Relaxed point defects in Hf2GeN (P63/mmc)

Each is one defect in a periodic cell, named by the atoms that it adds and removes. Nearby atoms may have rearranged, and its site needn't be the most stable one. Unless it was free, the lattice is the bulk crystal's, which may come from another functional.

One interstitial Si atom (Ge18Hf36N18Si), relaxed in r2SCAN with the lattice free:
73
Lattice="4.9082 8.5012 0 4.9082 -8.5012 0 0 0 -13.2384" pbc="T T T"
N 3.292 -5.673 -13.224
N 6.528 -5.673 -13.224
N 1.643 -2.817 -13.224
N 8.177 -2.817 -13.224
N 0.002 -0.001 -13.205
N 3.261 -0.014 -13.224
N 6.558 -0.014 -13.224
N 4.91 2.833 -13.121
Hf 4.91 -4.719 -11.992
Hf 3.278 -1.893 -11.992
Hf 6.541 -1.893 -11.992
Hf 1.628 0.938 -12.005
Hf 4.91 0.931 -11.955
Hf 8.192 0.938 -12.005
Hf 3.263 3.784 -11.955
Hf 6.557 3.784 -11.955
Hf 4.91 6.622 -12.005
Ge 4.91 -6.617 -9.927
Ge 3.297 -3.766 -9.927
Ge 6.523 -3.766 -9.927
Ge 4.91 -0.972 -9.927
Ge 1.634 -0.944 -9.927
Ge 8.185 -0.944 -9.927
Ge 3.224 1.859 -9.927
Ge 6.596 1.859 -9.927
Ge 4.91 4.779 -9.927
Hf 4.91 -4.719 -7.862
Hf 3.278 -1.893 -7.862
Hf 6.541 -1.893 -7.862
Hf 4.91 0.931 -7.899
Hf 3.263 3.784 -7.899
Hf 6.557 3.784 -7.899
Hf 1.628 0.938 -7.849
Hf 8.192 0.938 -7.849
Hf 4.91 6.622 -7.849
N 4.91 2.833 -6.733
N 3.292 -5.673 -6.63
N 6.528 -5.673 -6.63
N 1.643 -2.817 -6.63
N 4.91 -2.835 -6.606
N 8.177 -2.817 -6.63
N 0.002 -0.001 -6.649
N 3.261 -0.014 -6.63
N 6.558 -0.014 -6.63
Hf 3.307 1.907 -5.477
Hf 6.512 1.907 -5.477
Hf 4.91 4.683 -5.477
Hf 3.268 -3.783 -5.388
Hf 6.552 -3.783 -5.388
Hf 4.91 -0.939 -5.388
Hf 4.91 -6.62 -5.309
Hf 1.631 -0.942 -5.309
Hf 8.188 -0.942 -5.309
Ge 4.91 -4.675 -3.308
Ge 3.316 -1.915 -3.308
Ge 6.503 -1.915 -3.308
Si 0.002 -0.001 -3.308
Ge 4.91 0.969 -3.308
Ge 2.02 1.164 -3.308
Ge 7.799 1.164 -3.308
Ge 3.296 3.764 -3.308
Ge 6.523 3.764 -3.308
Ge 4.91 6.169 -3.308
Hf 4.91 -6.62 -1.306
Hf 1.631 -0.942 -1.306
Hf 8.188 -0.942 -1.306
Hf 3.268 -3.783 -1.228
Hf 6.552 -3.783 -1.228
Hf 4.91 -0.939 -1.228
Hf 3.307 1.907 -1.138
Hf 6.512 1.907 -1.138
Hf 4.91 4.683 -1.138
N 4.91 -2.835 -0.01
